Relaxed structures from a DFT study of F on O's site in amorphous In-Ga-Zn oxide (In:Ga:Zn = 4:2:3)

They can include metastable forms and reference structures, such as a clean host or a free molecule. Learned potentials proposed many of the starting structures, and made any amorphous part.

A periodic cell (FGa16In32O95Zn24, charge +1), relaxed in r2SCAN:
168
Lattice="13.0345 0 0 0 13.0345 0 0 0 13.0345" pbc="T T T"
Zn 8.81 0.073 0
In 12.535 6.427 0.13
O 10.759 7.69 0.293
In 8.196 4.202 0.393
O 12.837 4.386 0.53
O 0.123 1.187 0.619
O 5.763 0.3 0.762
O 7.654 8.5 0.797
In 3.249 5.527 0.947
O 8.152 11.495 0.905
O 6.307 3.368 0.998
Zn 9.066 7.056 0.957
Zn 1.752 8.475 1.309
In 11.924 12.601 1.353
O 4.775 10.032 1.481
O 3.108 0.877 1.643
O 8.381 1.277 1.557
Ga 6.62 1.648 1.63
Zn 11.37 9.034 1.559
O 12.397 10.619 1.621
In 6.177 11.518 1.726
O 12.989 7.679 1.811
Ga 1.364 1.056 1.918
O 11.233 2.79 2.048
O 8.704 5.443 2.073
O 2.982 7.21 2.189
O 2.053 10.026 2.376
O 3.452 4.155 2.464
Zn 5.299 3.887 2.621
Zn 12.617 3.877 2.631
Zn 7.811 8.988 2.693
Zn 9.205 11.362 2.666
O 9.855 9.418 2.765
O 0.555 12.732 2.936
In 9.764 1.74 3.012
O 10.526 12.737 3.019
F 1.137 2.493 3.059
Ga 0.584 10.79 3.061
Zn 3.717 10.419 3.23
Zn 4.185 0.737 3.319
O 5.756 1.912 3.257
O 7.424 10.802 3.333
O 4.929 11.972 3.49
Ga 7.82 5.651 3.658
In 0.117 6.972 3.757
O 7.456 7.509 3.802
O 0.541 4.966 3.853
Ga 3.316 7.611 3.941
O 6.241 4.787 4.036
O 8.498 3.018 4.249
In 2.556 4.085 4.283
O 4.395 8.983 4.487
O 12.662 10.057 4.493
Zn 1.282 0.119 4.745
O 11.379 7.331 4.705
In 10.692 9.311 4.695
O 1.609 7.931 4.754
O 2.144 11.208 4.827
Zn 6.223 11.157 4.773
O 3.041 0.885 4.864
O 10.826 1.794 4.867
O 3.407 6.035 4.939
In 6.508 2.618 5.11
O 9.884 11.127 5.325
In 11.125 12.825 5.346
O 4.298 3.335 5.4
Ga 9.911 3.283 5.427
O 11.122 4.672 5.427
O 8.556 5.765 5.37
Ga 7.623 7.838 5.617
Ga 10.284 6.355 5.848
Zn 3.51 12.173 5.769
O 1.524 3.202 5.853
In 5.154 5.31 5.904
In 1.266 9.666 5.888
O 7.07 9.654 5.958
O 13.025 13.027 6.089
O 6.992 0.898 6.243
O 9.406 8.246 6.192
In 12.992 4.398 6.3
O 5.133 11.4 6.406
O 6.123 7.163 6.53
Zn 2.452 6.752 6.643
In 5.042 9.123 6.576
In 3.117 2.097 6.747
O 6.527 3.901 6.797
In 8.611 10.762 6.903
O 2.942 8.699 7.013
O 9.283 3.246 7.17
Zn 8.135 5.055 7.248
O 0.736 6.099 7.191
O 10.289 0.073 7.284
O 2.905 0.018 7.483
O 3.892 5.701 7.643
O 0.463 10.465 7.621
In 8.543 1.201 7.676
O 9.86 6.094 7.66
In 5.702 12.952 7.735
In 1 12.434 7.856
O 4.852 1.9 8.087
O 12.219 3.812 8.194
O 7.759 12.2 8.245
Ga 9.882 7.94 8.311
O 11.716 7.996 8.504
O 9.262 9.739 8.527
Ga 6.077 3.36 8.593
Ga 10.465 3.664 8.602
O 2.307 2.742 8.672
O 5.133 9.266 8.747
Ga 11.211 0.395 8.868
Zn 2.878 4.626 8.934
O 7.035 5.164 8.87
O 13.011 0.686 9.142
In 3.027 8.938 9.095
Zn 12.833 9.462 9.088
O 7.279 2.043 9.197
In 5.262 6.308 9.184
In 13.024 6.441 9.188
O 10.188 1.862 9.289
Zn 0.451 2.782 9.273
O 1.2 8.136 9.737
O 5.124 12.501 9.696
Zn 3.717 1.91 9.788
O 4.75 4.159 9.799
O 2.333 10.8 9.869
O 10.738 12.036 9.921
O 1.282 4.94 9.978
In 8.783 11.289 9.996
O 9.658 4.301 10.064
O 3.65 7.179 10.109
O 9.366 7.523 10.064
Ga 6.077 9.164 10.319
Ga 3.503 12.067 10.423
In 8.285 5.801 10.463
O 6.598 7.344 10.484
Zn 6.388 0.59 10.686
In 8.744 2.45 10.789
O 2.622 0.644 10.952
O 12.346 9.809 10.952
O 7.248 10.366 10.991
O 8.192 0.334 11.205
O 12.14 6.626 11.151
In 10.849 8.323 11.226
Zn 0.668 0.685 11.336
O 0.034 2.568 11.275
Zn 2.205 7.411 11.334
O 5.016 1.801 11.396
O 7.279 3.857 11.5
Zn 1.13 10.398 11.545
Ga 11.419 11.46 11.56
O 9.919 10.231 11.766
In 5.216 3.865 11.946
In 1.3 4.183 11.909
O 5.096 8.944 11.908
O 0.15 12.013 11.981
O 3.861 11.68 12.22
O 8.136 6.144 12.54
O 2.28 9.146 12.545
O 9.685 2.928 12.625
O 3.169 3.737 12.634
In 6.29 7.348 12.651
Zn 8.223 10.01 12.695
In 3.917 0.701 12.802
O 1.65 6.244 12.752
O 10.725 12.878 12.75
Ga 3.955 9.97 12.9
In 11.677 2.636 13.001
O 5.085 5.753 13.026

A periodic cell (FGa16In32O95Zn24, charge +1), relaxed in HSE06:
168
Lattice="13.0345 0 0 0 13.0345 0 0 0 13.0345" pbc="T T T"
Zn 8.792 0.065 0
In 12.573 6.432 0.149
O 10.782 7.661 0.306
In 8.193 4.185 0.39
O 12.863 4.4 0.524
O 0.035 1.189 0.665
O 5.742 0.312 0.808
O 7.668 8.48 0.766
Zn 9.071 7.029 0.929
O 8.114 11.483 0.89
O 6.312 3.366 1.014
In 3.272 5.534 0.958
Zn 1.781 8.473 1.328
In 11.892 12.583 1.359
O 4.775 10.045 1.478
O 3.069 0.883 1.616
O 8.379 1.283 1.566
Zn 11.373 9.022 1.563
O 12.391 10.616 1.618
Ga 6.622 1.654 1.652
In 6.163 11.524 1.732
O 13.008 7.675 1.822
Ga 1.329 1.052 1.907
O 11.185 2.882 2.048
O 8.685 5.426 2.057
O 3.011 7.21 2.206
O 2.047 10.02 2.403
O 3.445 4.181 2.486
Zn 5.288 3.874 2.638
Zn 9.183 11.379 2.647
Zn 12.617 3.889 2.654
Zn 7.811 8.993 2.66
O 9.853 9.443 2.748
O 0.554 12.715 2.924
In 9.767 1.772 3.003
F 1.115 2.486 3.049
O 10.503 12.762 3.012
Ga 0.569 10.782 3.052
Zn 3.715 10.421 3.234
Zn 4.165 0.743 3.303
O 5.752 1.914 3.276
O 7.412 10.803 3.323
O 4.917 11.979 3.483
Ga 7.802 5.65 3.637
In 0.123 6.986 3.769
O 7.426 7.501 3.752
O 0.548 4.991 3.854
O 6.237 4.781 4.044
Ga 3.317 7.614 3.959
O 8.497 3.004 4.264
In 2.553 4.117 4.301
O 4.383 8.992 4.503
O 12.673 10.036 4.485
Zn 1.285 0.103 4.726
O 11.391 7.352 4.692
In 10.693 9.334 4.663
O 10.826 1.825 4.85
O 1.61 7.93 4.773
Zn 6.194 11.159 4.763
O 3.035 0.893 4.864
O 2.147 11.215 4.858
O 3.411 6.045 4.961
In 6.513 2.629 5.116
O 8.563 5.746 5.33
O 9.911 11.145 5.349
In 11.094 12.868 5.346
Ga 9.911 3.311 5.428
O 4.287 3.351 5.411
O 11.122 4.701 5.471
Ga 7.595 7.86 5.554
Ga 10.255 6.404 5.811
Zn 3.501 12.193 5.801
O 1.523 3.241 5.863
In 5.154 5.314 5.91
In 1.273 9.672 5.886
O 7.034 9.665 5.938
O 12.999 13.026 6.047
O 9.37 8.29 6.052
O 7.003 0.92 6.255
In 12.984 4.411 6.335
O 5.129 11.422 6.421
O 6.122 7.171 6.48
In 5.036 9.12 6.58
In 3.108 2.106 6.738
Zn 2.459 6.753 6.664
O 6.522 3.908 6.797
In 8.606 10.699 6.864
O 2.945 8.701 7.024
O 9.291 3.249 7.174
Zn 8.129 5.071 7.236
O 0.752 6.084 7.238
O 10.307 0.137 7.284
O 2.846 0.048 7.478
O 9.798 6.185 7.617
O 0.487 10.474 7.625
In 8.547 1.2 7.673
O 3.911 5.705 7.661
In 5.742 12.954 7.728
In 0.949 12.462 7.802
O 4.853 1.889 8.07
O 12.209 3.777 8.198
O 7.799 12.163 8.208
Ga 9.9 7.913 8.38
O 9.247 9.68 8.487
Ga 6.077 3.349 8.584
Ga 10.467 3.608 8.614
O 11.729 7.98 8.557
O 2.314 2.737 8.669
O 5.142 9.262 8.741
Ga 11.195 0.388 8.888
Zn 2.887 4.609 8.934
O 7.033 5.162 8.873
O 12.994 0.672 9.141
In 3.049 8.928 9.096
Zn 12.857 9.459 9.09
O 7.283 2.036 9.181
In 5.259 6.273 9.22
In 0.033 6.456 9.228
O 10.178 1.846 9.323
Zn 0.464 2.806 9.296
O 1.229 8.14 9.749
O 5.126 12.523 9.671
Zn 3.717 1.87 9.769
O 4.763 4.147 9.805
O 2.385 10.757 9.91
In 8.8 11.219 9.948
O 10.723 12.008 9.909
O 9.642 4.292 10.04
O 1.289 4.923 9.992
O 3.673 7.19 10.122
O 9.393 7.494 10.119
Ga 6.078 9.144 10.312
Ga 3.526 12.053 10.42
In 8.284 5.785 10.461
O 6.603 7.331 10.481
Zn 6.382 0.603 10.684
In 8.733 2.449 10.798
O 7.256 10.356 10.949
O 2.631 0.614 10.95
O 12.355 9.798 10.961
O 8.175 0.379 11.225
O 12.185 6.627 11.18
Zn 0.664 0.67 11.278
O 0.063 2.57 11.303
In 10.884 8.299 11.252
O 4.997 1.795 11.411
Zn 2.24 7.435 11.361
O 7.269 3.831 11.512
Zn 1.139 10.404 11.547
Ga 11.41 11.433 11.554
O 9.916 10.185 11.728
In 1.322 4.19 11.924
O 5.127 8.938 11.917
In 5.213 3.851 11.955
O 0.139 12.018 11.958
O 3.916 11.678 12.21
O 8.128 6.112 12.527
O 9.702 2.947 12.612
O 3.18 3.762 12.647
In 6.304 7.33 12.643
O 2.301 9.158 12.565
Zn 8.219 10.009 12.67
In 3.921 0.68 12.805
O 1.679 6.249 12.766
O 10.691 12.773 12.766
Ga 3.98 9.969 12.891
In 11.684 2.689 13.02
O 5.091 5.752 13.018

A periodic cell (FGa16In32O95Zn24, charge -1), relaxed in r2SCAN:
168
Lattice="13.0345 0 0 0 13.0345 0 0 0 13.0345" pbc="T T T"
Zn 8.707 0.024 0.002
O 1.653 1.573 0.026
In 11.573 2.488 0.147
In 12.552 6.348 0.118
O 5.18 5.745 0.159
O 10.787 7.657 0.224
In 8.209 4.217 0.388
O 12.865 4.289 0.507
O 5.779 0.292 0.659
O 7.669 8.487 0.82
Zn 9.102 7.063 0.931
O 8.085 11.423 0.907
O 6.341 3.343 0.98
In 3.249 5.601 0.959
Zn 1.766 8.392 1.212
In 11.899 12.767 1.185
Zn 11.374 9.034 1.47
O 4.683 10.139 1.528
O 12.281 10.704 1.5
O 8.36 1.179 1.594
Ga 6.605 1.616 1.6
Ga 1.518 1.037 1.77
O 12.921 7.689 1.816
In 6.15 11.547 1.774
O 3.258 0.592 1.87
O 10.995 3.163 2.138
O 8.652 5.492 2.056
O 2.985 7.218 2.272
O 3.468 4.14 2.427
O 1.977 9.874 2.495
Zn 5.331 3.925 2.574
Zn 9.222 11.37 2.62
Zn 12.599 3.924 2.658
Zn 7.842 8.993 2.7
O 9.876 9.401 2.721
O 0.621 12.732 2.769
F 1.063 2.454 2.887
Ga 0.48 10.775 2.87
In 9.769 1.748 2.998
O 10.531 12.753 3.02
O 5.775 1.936 3.242
Zn 3.639 10.491 3.284
O 7.455 10.792 3.361
Zn 4.266 0.735 3.482
O 4.992 11.959 3.587
Ga 7.828 5.667 3.667
In 0.175 7.001 3.727
O 0.616 4.996 3.809
O 7.532 7.523 3.875
O 6.229 4.829 4.028
Ga 3.325 7.656 3.997
O 8.454 2.941 4.228
In 2.584 4.112 4.253
O 12.678 10.095 4.41
O 4.407 9.02 4.548
Zn 1.354 0.039 4.595
In 10.723 9.3 4.64
O 11.459 7.351 4.743
Zn 6.248 11.158 4.827
O 10.818 1.853 4.868
O 1.615 7.899 4.863
O 2.278 11.22 4.876
O 3.06 0.88 4.962
O 3.421 6.051 4.96
In 6.499 2.633 5.098
In 11.132 12.856 5.238
Ga 9.876 3.395 5.342
O 8.727 5.49 5.275
O 9.927 11.104 5.268
O 4.294 3.356 5.407
O 11.221 4.673 5.418
Ga 7.593 7.982 5.652
O 1.51 3.164 5.774
Ga 10.319 6.34 5.806
In 1.265 9.708 5.838
In 5.153 5.335 5.916
Zn 3.535 12.206 5.923
O 0.021 12.962 5.926
O 7.086 9.744 6.038
O 9.405 8.175 6.141
O 6.98 0.907 6.24
In 13.031 4.363 6.329
O 6.147 7.199 6.536
O 5.16 11.428 6.52
In 5.008 9.184 6.643
Zn 2.443 6.798 6.678
In 3.086 2.122 6.759
O 6.53 3.923 6.781
In 8.697 10.905 6.883
O 9.335 3.268 7.128
O 2.928 8.737 7.086
O 10.236 -0.001 7.199
Zn 8.159 5.055 7.224
O 0.783 6.025 7.254
O 2.846 0.048 7.57
In 8.56 1.261 7.622
O 9.877 6.077 7.616
O 0.385 10.432 7.576
O 3.889 5.736 7.668
In 0.938 12.409 7.751
In 5.771 13.006 7.816
O 4.825 1.926 8.086
O 12.245 3.949 8.314
Ga 9.85 7.917 8.264
O 7.798 12.238 8.265
O 9.233 9.717 8.442
O 2.243 2.849 8.645
Ga 6.071 3.393 8.585
Ga 10.467 3.651 8.603
O 11.668 7.944 8.617
Ga 11.135 0.326 8.812
O 7.035 5.222 8.827
O 5.126 9.145 8.802
O 12.915 0.679 8.944
Zn 2.881 4.674 9.037
O 7.295 2.102 9.118
Zn 12.91 9.365 9.077
O 10.154 1.827 9.227
Zn 0.397 2.62 9.237
In 12.931 6.255 9.185
In 5.284 6.371 9.162
In 3.003 8.854 9.209
Zn 3.678 1.906 9.74
O 1.175 7.954 9.667
O 5.145 12.452 9.722
O 4.771 4.181 9.791
O 2.313 10.719 9.884
O 10.703 11.976 9.881
O 9.616 4.266 10.042
O 9.303 7.493 9.999
In 8.763 11.199 9.961
O 3.699 7.139 10.219
O 1.419 5.054 10.285
Ga 3.461 12.053 10.344
Ga 6.046 9.165 10.391
In 8.257 5.78 10.464
O 6.58 7.35 10.55
O 2.545 0.593 10.637
In 8.681 2.424 10.766
O 12.381 9.776 10.944
Zn 6.23 0.449 10.979
O 7.201 10.41 11.006
O 12.092 6.492 11.134
Zn 2.055 6.857 11.135
In 10.877 8.219 11.118
O 8.088 0.376 11.234
O 12.914 2.471 11.165
Zn 0.737 0.688 11.411
O 4.882 1.81 11.444
O 7.256 3.89 11.472
Ga 11.368 11.338 11.525
O 9.866 10.054 11.614
Zn 1.107 10.453 11.617
In 5.226 3.89 11.948
In 1.296 3.733 12.039
O 5.111 8.999 12.002
O 0.058 12.065 12.035
O 3.828 11.771 12.171
O 8.164 6.147 12.527
O 9.619 2.892 12.616
O 3.226 3.998 12.569
O 2.263 9.328 12.616
In 6.289 7.355 12.699
Zn 8.248 9.979 12.68
O 10.508 12.484 12.735
In 3.729 0.749 12.868
Ga 3.919 10.07 12.916
O 1.634 6.514 12.957

A periodic cell (FGa16In32O95Zn24, charge -1), relaxed in HSE06:
168
Lattice="13.0345 0 0 0 13.0345 0 0 0 13.0345" pbc="T T T"
Zn 8.699 0.028 0.012
O 1.682 1.545 0.024
O 5.166 5.76 0.121
In 12.59 6.344 0.133
In 11.559 2.503 0.185
O 10.81 7.632 0.242
In 8.188 4.224 0.384
O 12.873 4.287 0.493
O 5.774 0.309 0.72
O 7.677 8.481 0.789
Zn 9.101 7.051 0.908
O 8.056 11.425 0.903
O 6.337 3.352 1
In 3.266 5.612 0.974
Zn 1.792 8.398 1.23
In 11.875 12.774 1.178
Zn 11.386 9.028 1.482
O 4.686 10.156 1.522
O 12.272 10.716 1.509
O 8.375 1.214 1.602
Ga 6.621 1.633 1.627
Ga 1.523 1.029 1.765
O 12.937 7.682 1.821
In 6.141 11.556 1.782
O 3.26 0.605 1.881
O 8.632 5.486 2.04
O 10.995 3.188 2.162
O 3.025 7.23 2.283
O 3.466 4.175 2.456
O 1.968 9.879 2.515
Zn 5.319 3.905 2.606
Zn 9.212 11.378 2.607
Zn 12.618 3.922 2.663
Zn 7.838 8.994 2.67
O 9.873 9.412 2.709
O 0.622 12.731 2.749
F 1.053 2.443 2.869
Ga 0.472 10.782 2.868
In 9.778 1.77 3.008
O 10.511 12.773 3.027
O 5.788 1.94 3.271
Zn 3.634 10.494 3.28
O 7.447 10.788 3.353
Zn 4.27 0.741 3.488
Ga 7.813 5.666 3.649
O 4.983 11.961 3.584
In 0.18 7.013 3.732
O 0.632 5.022 3.785
O 7.48 7.511 3.824
O 6.232 4.818 4.046
Ga 3.329 7.664 4.011
O 8.459 2.915 4.258
In 2.582 4.154 4.276
O 12.681 10.074 4.4
Zn 1.349 0.04 4.583
O 4.399 9.033 4.563
In 10.72 9.31 4.616
O 11.474 7.362 4.727
Zn 6.215 11.135 4.811
O 10.828 1.881 4.868
O 1.616 7.899 4.87
O 2.262 11.226 4.892
O 3.054 0.885 4.962
O 3.429 6.068 4.982
In 6.513 2.64 5.116
O 8.742 5.465 5.235
In 11.101 12.89 5.242
O 9.951 11.114 5.289
O 4.284 3.374 5.419
Ga 9.879 3.417 5.354
O 11.226 4.696 5.466
Ga 7.569 7.989 5.59
O 1.505 3.196 5.775
Ga 10.294 6.377 5.764
In 1.262 9.708 5.826
In 5.156 5.339 5.926
Zn 3.519 12.211 5.936
O 13.027 12.951 5.89
O 9.38 8.198 5.993
O 7.059 9.741 6.02
O 6.983 0.922 6.268
In 13.021 4.359 6.371
O 6.146 7.204 6.494
O 5.149 11.434 6.522
In 3.079 2.125 6.742
Zn 2.453 6.798 6.696
In 5.005 9.177 6.651
O 6.523 3.926 6.79
In 8.674 10.861 6.838
O 9.338 3.267 7.141
O 2.934 8.73 7.089
O 10.231 0.044 7.2
Zn 8.153 5.055 7.222
O 0.821 5.981 7.306
O 2.794 0.066 7.55
In 8.553 1.257 7.638
O 9.809 6.15 7.567
O 0.419 10.432 7.576
O 3.909 5.735 7.686
In 0.899 12.424 7.704
In 5.789 12.989 7.807
O 4.82 1.91 8.072
O 7.821 12.182 8.243
O 12.236 3.91 8.322
Ga 9.885 7.88 8.312
O 9.25 9.652 8.367
O 2.239 2.837 8.626
Ga 6.061 3.373 8.582
Ga 10.47 3.597 8.618
O 11.703 7.908 8.604
Ga 11.106 0.315 8.824
O 7.029 5.215 8.838
O 5.12 9.202 8.796
O 12.881 0.658 8.915
Zn 2.868 4.649 9.014
O 7.288 2.092 9.121
Zn 12.921 9.351 9.068
Zn 0.397 2.581 9.235
In 5.272 6.311 9.214
In 12.981 6.268 9.22
In 3.018 8.858 9.199
O 10.134 1.812 9.259
Zn 3.66 1.862 9.715
O 1.203 7.961 9.677
O 5.139 12.485 9.706
O 4.77 4.167 9.796
O 2.352 10.69 9.922
In 8.799 11.063 9.893
O 10.672 11.955 9.879
O 9.595 4.272 10.013
O 9.348 7.472 10.04
O 3.73 7.176 10.229
O 1.449 5.06 10.304
Ga 6.031 9.158 10.38
Ga 3.473 12.047 10.352
In 8.253 5.781 10.46
O 6.582 7.353 10.534
O 2.528 0.563 10.607
In 8.672 2.457 10.787
Zn 6.226 0.5 10.939
O 12.372 9.765 10.933
O 7.219 10.393 10.956
Zn 2.095 6.855 11.148
O 12.955 2.465 11.162
O 12.138 6.503 11.156
In 10.906 8.198 11.164
O 8.051 0.494 11.307
Zn 0.75 0.675 11.439
O 4.845 1.814 11.461
O 7.231 3.893 11.483
Ga 11.355 11.325 11.522
O 9.864 10.018 11.59
Zn 1.104 10.442 11.606
In 1.307 3.722 12.043
In 5.207 3.879 11.958
O 5.139 9.014 12.008
O 0.036 12.05 12.019
O 3.865 11.783 12.173
O 8.151 6.141 12.511
O 9.643 2.971 12.609
O 3.218 4.009 12.595
O 2.272 9.353 12.641
In 6.295 7.354 12.683
Zn 8.236 9.998 12.661
O 10.48 12.409 12.764
In 3.754 0.735 12.896
Ga 3.932 10.078 12.91
O 1.66 6.526 12.975
